Relaxed crystal structures

Hg3VS2F6 (C2/m), relaxed in r2SCAN+rVV10:
{"group": "C2/m", "cell": {"a": 8.688, "b": 7.884, "c": 6.377, "beta": 103.9}, "sites": [["Hg", "2a", 0, 0, 0], ["Hg", "4f", 0.25, 0.25, 0.5], ["V", "2b", 0, 0.5, 0], ["S", "4i", 0.1241, 0, 0.3646], ["F", "4i", 0.29, 0, 0.8664], ["F", "8j", 0.0345, 0.3311, 0.8097]]}

VS (Cmcm), relaxed in r2SCAN+rVV10:
{"group": "Cmcm", "cell": {"a": 3.618, "b": 5.9, "c": 5.818}, "sites": [["V", "4a", 0, 0, 0], ["S", "4c", 0, 0.342, 0.25]]}

VS (Pnma), no spin, relaxed in r2SCAN+rVV10:
{"group": "Pnma", "cell": {"a": 5.833, "b": 3.196, "c": 5.742}, "sites": [["V", "4c", 0.0111, 0.25, 0.1941], ["S", "4c", 0.2172, 0.25, 0.5776]]}

VS4 (P-1), no spin, relaxed in r2SCAN+rVV10:
{"group": "P-1", "cell": {"a": 7.097, "b": 6.742, "c": 6.053, "alpha": 114.1, "beta": 95.83, "gamma": 118.44}, "sites": [["V", "2i", -0.0008, -0.0012, 0.2257], ["S", "2i", 0.0155, 0.6967, 0.8621], ["S", "2i", 0.3044, 0.0761, 0.0713], ["S", "2i", 0.2237, 0.9501, 0.5042], ["S", "2i", 0.2943, 0.3165, 0.6757]]}

V3S4 (C2/m), relaxed in r2SCAN+rVV10:
{"group": "I2/m", "cell": {"a": 5.982, "b": 3.38, "c": 11.335, "beta": 91.94}, "sites": [["V", "2a", 0, 0, 0], ["V", "4i", 0.967, 0, 0.2596], ["S", "4i", 0.3406, 0, 0.3645], ["S", "4i", 0.3306, 0, 0.8847]]}
